Relaxed structures from a DFT study of an adlayer of OH on Al-terminated Al3Ti(110)

They can include metastable forms and reference structures, such as a clean host or a free molecule. Learned potentials proposed many of the starting structures, and made any amorphous part.

A slab (Al66H27O27Ti18), relaxed in rev-vdW-DF2 with the first 48 atoms held:
138
Lattice="10.842 0 0 -2.7105 12.9145 0 0 0 25" pbc="T T F"
Al 1.355 2.152 6
Al 4.066 2.152 6
Al 6.776 2.152 6
Al 9.487 2.152 6
Al -1.355 6.457 6
Al 1.355 6.457 6
Al 4.066 6.457 6
Al 6.776 6.457 6
Al -1.355 10.762 6
Al 1.355 10.762 6
Al 4.066 10.762 6
Al 6.776 10.762 6
Al 0 0 7.355
Ti 2.711 0 7.355
Al 5.421 0 7.355
Ti 8.132 0 7.355
Ti 0 4.305 7.355
Al 2.71 4.305 7.355
Ti 5.421 4.305 7.355
Al 8.132 4.305 7.355
Al 0 8.61 7.355
Ti 2.711 8.61 7.355
Al 5.421 8.61 7.355
Ti 8.131 8.61 7.355
Al 1.355 2.152 8.71
Al 4.066 2.152 8.71
Al 6.776 2.152 8.71
Al 9.487 2.152 8.71
Al -1.355 6.457 8.71
Al 1.355 6.457 8.71
Al 4.066 6.457 8.71
Al 6.776 6.457 8.71
Al -1.355 10.762 8.71
Al 1.355 10.762 8.71
Al 4.066 10.762 8.71
Al 6.776 10.762 8.71
Ti 0 0 10.066
Al 2.711 0 10.066
Ti 5.421 0 10.066
Al 8.132 0 10.066
Al 0 4.305 10.066
Ti 2.71 4.305 10.066
Al 5.421 4.305 10.066
Ti 8.132 4.305 10.066
Ti 0 8.61 10.066
Al 2.711 8.61 10.066
Ti 5.421 8.61 10.066
Al 8.131 8.61 10.066
Al 6.789 2.149 11.42
Al 1.327 6.503 11.444
Al 4.057 10.84 11.442
Al 6.806 10.779 11.407
Al 1.384 2.166 11.453
Al 4.098 2.164 11.491
Al 9.492 2.203 11.469
Al -1.351 6.46 11.472
Al 4.088 6.497 11.47
Al 6.783 6.475 11.488
Al -1.333 10.777 11.496
Al 1.376 10.778 11.486
Ti 8.155 0.037 12.601
Ti 5.434 4.327 12.619
Ti 2.669 8.609 12.628
Ti -0.014 4.301 12.652
Ti 8.121 8.608 12.66
Ti 2.808 0.025 12.766
Al 0.164 0.058 12.779
Al 8.136 4.442 12.818
Al 2.791 4.544 12.826
Al 5.499 0.086 12.866
Al -0.001 8.853 12.883
Al 5.478 8.897 12.856
Al 6.619 2.402 14.134
O 4.04 8.804 14.127
O 6.96 12.782 14.149
O 1.468 4.37 14.22
H 4.789 6.247 14.213
Al 9.425 6.742 14.238
H 9.445 0.769 14.493
H 1.023 5.242 14.541
H 3.662 9.629 14.566
Al 4.248 3.407 14.903
Al 6.854 7.441 14.882
H 8.452 9.592 14.915
Al 4.466 11.84 14.876
O 8.213 1.972 15.029
O 2.846 2.157 14.961
Al 9.393 3.36 14.975
O 5.315 6.434 15.036
Al 1.24 7.723 15.044
Al -1.096 11.788 14.961
O 0.106 6.348 15.129
O 5.791 10.607 15.054
O 8.434 10.557 15.146
Al 1.585 11.937 15.184
O 0.066 2.444 15.414
H 5.654 9.713 15.445
H 3.204 1.399 15.499
O 3.07 10.962 15.503
H 0.065 1.48 15.638
H 2.749 5.856 15.638
O 8.216 6.506 15.643
O 2.745 6.845 15.637
O 5.62 2.477 15.714
H 8.129 1.312 15.789
O 0.206 11.08 16.042
Al 7.096 11.541 15.991
Al 1.679 3.167 16.069
H 8.3 5.64 16.147
H 5.258 1.629 16.161
O -2.276 12.719 16.222
O 3.272 4.213 16.266
H 0.328 10.114 16.324
O 5.478 12.71 16.339
O 4.408 0.38 16.403
H 0.467 5.394 16.369
Al 4.359 7.39 16.378
O 6.01 8.279 16.384
O 8.929 4.151 16.563
O 0.865 8.639 16.595
H 3.407 9.816 16.553
H 0.822 0.348 16.958
H 8.23 3.667 17.035
O 0.666 4.584 16.963
H 3.648 4.797 16.993
H 6.36 8.991 16.999
O 3.462 8.937 17.085
H 3.934 0.256 17.243
H -0.266 4.289 17.172
H 0.26 8.132 17.163
H 2.482 8.742 17.196
H 5.149 12.483 17.229
O 1.702 1.962 17.427
O 6.866 10.616 17.517
O 4.302 6.219 17.712
H 7.595 10.595 18.152
H 1.866 2.272 18.328
H 5.042 6.144 18.328

A slab (Al66H27O27Ti18), relaxed in rev-vdW-DF2 with the first 48 atoms held:
138
Lattice="10.842 0 0 -2.7105 12.9145 0 0 0 25" pbc="T T F"
Al 1.355 2.152 6
Al 4.066 2.152 6
Al 6.776 2.152 6
Al 9.487 2.152 6
Al -1.355 6.457 6
Al 1.355 6.457 6
Al 4.066 6.457 6
Al 6.776 6.457 6
Al -1.355 10.762 6
Al 1.355 10.762 6
Al 4.066 10.762 6
Al 6.776 10.762 6
Al 0 0 7.355
Ti 2.711 0 7.355
Al 5.421 0 7.355
Ti 8.132 0 7.355
Ti 0 4.305 7.355
Al 2.71 4.305 7.355
Ti 5.421 4.305 7.355
Al 8.132 4.305 7.355
Al 0 8.61 7.355
Ti 2.711 8.61 7.355
Al 5.421 8.61 7.355
Ti 8.131 8.61 7.355
Al 1.355 2.152 8.71
Al 4.066 2.152 8.71
Al 6.776 2.152 8.71
Al 9.487 2.152 8.71
Al -1.355 6.457 8.71
Al 1.355 6.457 8.71
Al 4.066 6.457 8.71
Al 6.776 6.457 8.71
Al -1.355 10.762 8.71
Al 1.355 10.762 8.71
Al 4.066 10.762 8.71
Al 6.776 10.762 8.71
Ti 0 0 10.066
Al 2.711 0 10.066
Ti 5.421 0 10.066
Al 8.132 0 10.066
Al 0 4.305 10.066
Ti 2.71 4.305 10.066
Al 5.421 4.305 10.066
Ti 8.132 4.305 10.066
Ti 0 8.61 10.066
Al 2.711 8.61 10.066
Ti 5.421 8.61 10.066
Al 8.131 8.61 10.066
Al 6.855 10.805 11.337
Al 1.379 2.177 11.408
Al 4.097 6.477 11.412
Al 9.474 6.481 11.35
Al 4.097 2.171 11.485
Al 6.777 2.164 11.504
Al 9.479 2.202 11.482
Al 1.339 6.489 11.483
Al 6.802 6.484 11.5
Al -1.262 10.768 11.479
Al 4.029 10.8 11.49
Al 1.396 10.747 11.598
Ti 8.105 0.009 12.576
Al 0.103 0.086 12.741
Ti 5.446 4.342 12.739
Ti -0.05 4.37 12.692
Al 2.78 4.39 12.742
Ti 2.819 8.505 12.731
Ti 8.165 8.709 12.696
Ti 2.752 0.06 12.797
Al 8.154 4.344 12.788
Al 0.053 8.621 12.846
Al 5.444 0.157 12.868
Al 5.573 9.187 12.92
Al 9.462 6.566 13.986
O 6.853 12.504 14.1
O 1.477 4.099 14.167
H 9.293 0.469 14.5
H 1.401 4.993 14.596
Al 6.755 7.214 14.575
O 3.462 8.234 14.611
O 8.227 10.17 14.648
Al -1.231 11.444 14.643
Al 4.277 11.581 14.623
O 2.816 1.748 14.738
Al 6.827 2.948 14.697
Al 4.167 3.045 14.746
O 5.258 6.125 14.687
H 5.366 5.125 14.846
O 5.529 10.205 14.754
O 0.081 1.889 14.948
O 8.262 1.737 14.954
H 3.148 9.074 15.029
Al 1.317 11.756 15.002
Al 9.604 3.242 15.112
H 8.482 9.366 15.154
H 0.01 0.99 15.343
H 3.202 1.047 15.342
H 5.411 9.377 15.333
O 8.233 6.511 15.503
O 2.866 10.781 15.519
H 8.068 1.109 15.702
O 2.386 6.185 15.737
O 0.041 10.608 15.693
Al 6.941 11.234 15.655
O 5.513 2.258 15.803
Al 1.524 2.677 15.834
H 8.129 5.593 15.899
H 2.558 5.225 15.962
Al 4.131 7.016 15.956
O 8.023 3.928 16.073
O 5.754 8.015 16.101
H 0.104 9.667 16.052
O -2.344 12.198 16.058
H 5.236 1.357 16.163
O 3.084 3.714 16.218
O 5.339 12.286 16.155
O 4.2 0.05 16.372
O 0.054 3.732 16.457
H 2.883 10.547 16.47
H -0.717 7.723 16.568
O 0.163 8.134 16.643
H -1.95 12.854 16.704
H 6.175 8.639 16.762
H 3.586 4.173 16.944
H 3.494 0.176 17.037
H 7.908 3.628 16.995
H 0.129 4.521 17.039
Al 1.507 7.091 17.029
O 6.815 10.191 17.133
H 5.071 12.016 17.051
O 1.62 1.407 17.161
O 4.404 5.807 17.325
O 2.983 8.152 17.253
H 5.317 5.748 17.645
H 7.559 10.251 17.75
H 1.36 1.708 18.044
H 3.396 8.127 18.131
O 0.981 5.92 18.215
H 1.661 5.387 18.654

A slab (Al66H27O27Ti18), relaxed in rev-vdW-DF2 with the first 48 atoms held:
138
Lattice="10.842 0 0 -2.7105 12.9145 0 0 0 25" pbc="T T F"
Al 1.355 2.152 6
Al 4.066 2.152 6
Al 6.776 2.152 6
Al 9.487 2.152 6
Al -1.355 6.457 6
Al 1.355 6.457 6
Al 4.066 6.457 6
Al 6.776 6.457 6
Al -1.355 10.762 6
Al 1.355 10.762 6
Al 4.066 10.762 6
Al 6.776 10.762 6
Al 0 0 7.355
Ti 2.711 0 7.355
Al 5.421 0 7.355
Ti 8.132 0 7.355
Ti 0 4.305 7.355
Al 2.71 4.305 7.355
Ti 5.421 4.305 7.355
Al 8.132 4.305 7.355
Al 0 8.61 7.355
Ti 2.711 8.61 7.355
Al 5.421 8.61 7.355
Ti 8.131 8.61 7.355
Al 1.355 2.152 8.71
Al 4.066 2.152 8.71
Al 6.776 2.152 8.71
Al 9.487 2.152 8.71
Al -1.355 6.457 8.71
Al 1.355 6.457 8.71
Al 4.066 6.457 8.71
Al 6.776 6.457 8.71
Al -1.355 10.762 8.71
Al 1.355 10.762 8.71
Al 4.066 10.762 8.71
Al 6.776 10.762 8.71
Ti 0 0 10.066
Al 2.711 0 10.066
Ti 5.421 0 10.066
Al 8.132 0 10.066
Al 0 4.305 10.066
Ti 2.71 4.305 10.066
Al 5.421 4.305 10.066
Ti 8.132 4.305 10.066
Ti 0 8.61 10.066
Al 2.711 8.61 10.066
Ti 5.421 8.61 10.066
Al 8.131 8.61 10.066
Al 1.381 2.146 11.44
Al 9.475 6.466 11.449
Al 4.046 10.844 11.416
Al 6.815 10.785 11.383
Al 4.099 2.164 11.511
Al 6.81 2.156 11.496
Al 9.503 2.195 11.493
Al 1.33 6.505 11.459
Al 4.09 6.492 11.493
Al 6.778 6.472 11.516
Al -1.311 10.759 11.452
Al 1.387 10.785 11.495
Ti -0.035 4.336 12.595
Ti 2.664 8.621 12.637
Ti 8.104 8.656 12.616
Ti 5.487 12.907 12.588
Ti 5.452 4.297 12.712
Al 2.796 4.452 12.741
Ti 2.825 -0.001 12.785
Al 5.451 8.98 12.847
Al -2.524 12.866 12.76
Al 5.534 0.18 12.923
Al 8.141 4.377 12.858
Al -0.017 8.859 12.878
H 4.805 6.348 14.133
O 6.956 12.788 14.146
O 1.423 4.213 14.182
Al 9.304 6.749 14.15
O 4.017 8.874 14.157
H 9.692 0.804 14.461
H 1.198 5.124 14.507
H 3.655 9.719 14.572
Al 6.844 7.601 14.841
H 8.304 9.61 14.842
Al 4.109 3.337 14.869
Al 9.701 3.275 14.87
Al -1.086 11.684 14.947
O 2.815 2.025 14.99
O 5.314 6.557 14.962
Al 1.261 7.758 15.034
Al 4.43 12.007 14.968
O 0.133 2.01 15.082
O 0.039 6.401 15.113
O 5.737 10.736 15.067
O 8.4 10.521 15.235
Al 1.578 11.946 15.184
Al 6.731 3.584 15.304
H 5.575 9.833 15.429
H 0.2 1.11 15.529
H 3.188 1.323 15.597
O 8.237 2.544 15.625
O 8.191 6.653 15.616
O 2.722 6.838 15.646
O 3.082 11.027 15.571
H -0.079 5.714 15.842
H 2.697 5.847 15.778
Al 1.493 3.029 15.895
H 8.205 1.622 16.022
O 5.348 2.652 16.04
Al 7.07 11.584 16.006
H 7.799 5.808 16.146
O 0.22 11.053 16.063
O 2.953 4.241 16.203
O -0.131 4.159 16.306
Al 4.359 7.435 16.314
O 5.969 8.405 16.329
H 0.353 10.089 16.341
O -2.248 12.666 16.259
O 5.509 12.882 16.336
H 5.14 1.708 16.357
O 4.356 0.37 16.457
O 0.85 8.613 16.612
H 3.398 9.836 16.598
O 7.049 4.733 16.663
H 0.801 0.32 17
H 3.406 4.537 17.025
H 6.247 5.156 17.044
H 6.307 9.088 16.979
H 0.179 8.146 17.139
O 3.436 8.936 17.102
H -0.452 3.928 17.197
H 2.454 8.739 17.197
H 5.22 12.695 17.249
H 4.071 0.049 17.328
O 1.379 2.09 17.434
O 4.541 6.196 17.594
O 6.768 10.72 17.555
H 2.073 2.201 18.098
H 7.496 10.675 18.191
H 4.665 6.474 18.512

A slab (Al66H27O27Ti18), relaxed in rev-vdW-DF2 with the first 48 atoms held:
138
Lattice="10.842 0 0 -2.7105 12.9145 0 0 0 25" pbc="T T F"
Al 1.355 2.152 6
Al 4.066 2.152 6
Al 6.776 2.152 6
Al 9.487 2.152 6
Al -1.355 6.457 6
Al 1.355 6.457 6
Al 4.066 6.457 6
Al 6.776 6.457 6
Al -1.355 10.762 6
Al 1.355 10.762 6
Al 4.066 10.762 6
Al 6.776 10.762 6
Al 0 0 7.355
Ti 2.711 0 7.355
Al 5.421 0 7.355
Ti 8.132 0 7.355
Ti 0 4.305 7.355
Al 2.71 4.305 7.355
Ti 5.421 4.305 7.355
Al 8.132 4.305 7.355
Al 0 8.61 7.355
Ti 2.711 8.61 7.355
Al 5.421 8.61 7.355
Ti 8.131 8.61 7.355
Al 1.355 2.152 8.71
Al 4.066 2.152 8.71
Al 6.776 2.152 8.71
Al 9.487 2.152 8.71
Al -1.355 6.457 8.71
Al 1.355 6.457 8.71
Al 4.066 6.457 8.71
Al 6.776 6.457 8.71
Al -1.355 10.762 8.71
Al 1.355 10.762 8.71
Al 4.066 10.762 8.71
Al 6.776 10.762 8.71
Ti 0 0 10.066
Al 2.711 0 10.066
Ti 5.421 0 10.066
Al 8.132 0 10.066
Al 0 4.305 10.066
Ti 2.71 4.305 10.066
Al 5.421 4.305 10.066
Ti 8.132 4.305 10.066
Ti 0 8.61 10.066
Al 2.711 8.61 10.066
Ti 5.421 8.61 10.066
Al 8.131 8.61 10.066
Al 6.823 10.787 11.342
Al 1.349 2.148 11.435
Al -1.343 6.488 11.434
Al 4.07 6.486 11.439
Al 4.087 2.145 11.461
Al 6.768 2.185 11.459
Al 9.496 2.204 11.473
Al 1.36 6.484 11.501
Al 6.772 6.502 11.469
Al -1.282 10.743 11.467
Al 4.031 10.809 11.498
Al 1.383 10.762 11.565
Ti 8.12 0.084 12.625
Ti -0.039 4.34 12.675
Al 2.762 4.255 12.74
Ti 5.408 4.325 12.703
Al 8.113 4.501 12.724
Ti 2.736 8.555 12.726
Ti 8.13 8.662 12.714
Al -2.567 12.866 12.688
Ti 2.75 0.078 12.827
Al 5.428 0.135 12.84
Al 0.026 8.653 12.85
Al 5.522 9.103 12.879
O 6.966 12.386 14.057
O 1.509 4.09 14.202
Al 9.207 6.626 14.192
O 8.143 1.522 14.433
Al 6.756 2.86 14.504
Al 4.226 11.456 14.528
H 9.701 0.304 14.573
Al 9.462 2.923 14.556
Al 6.564 7.142 14.573
H 1.723 4.936 14.681
O 5.019 6.133 14.654
O 5.544 10.151 14.706
O 8.269 10.166 14.712
Al -1.23 11.483 14.737
O 2.713 1.684 14.793
Al 4.142 2.913 14.769
H 5.12 5.149 14.845
O 3.078 8.268 14.78
Al 1.263 7.505 15.005
H 8.522 9.268 15.048
Al 1.432 11.702 15.049
H 3.001 9.291 15.08
H 8.015 0.905 15.22
O -0.194 6.343 15.26
H 5.374 9.337 15.288
O 2.881 10.694 15.371
H 3.033 1.011 15.456
O -0.077 2.067 15.452
O 7.881 6.238 15.495
O 5.586 2.089 15.639
Al 6.912 11.154 15.652
H -0.058 1.139 15.79
O 8.134 3.577 15.832
H 7.853 5.289 15.795
O 2.351 6.213 15.773
H -0.049 5.536 15.852
O 0.031 10.78 15.852
Al 1.578 2.83 16.035
O 5.343 12.305 15.998
H 5.288 1.222 16.085
Al 4.024 6.997 16.095
O 5.645 7.988 16.068
O -2.431 12.258 16.098
H 0.25 9.848 16.187
O 3.296 3.538 16.265
O 4.297 0.059 16.363
H 1.938 5.59 16.432
O 0.872 8.456 16.561
H 8.09 3.16 16.714
O 0.714 4.335 16.734
H 6.091 8.592 16.733
H 3.666 4.307 16.799
H 4.963 12.176 16.885
H -2.023 12.685 16.888
H 0.177 7.965 17.033
O 6.709 10.147 17.134
H 1.296 12.688 17.244
O 4.346 5.713 17.317
H 2.302 8.404 17.286
H 3.634 9.227 17.287
O 1.525 1.597 17.372
O 3.308 8.32 17.45
H 0.373 4.166 17.626
H 7.384 10.22 17.822
H 5.133 5.746 17.877
H 2.291 1.631 17.963
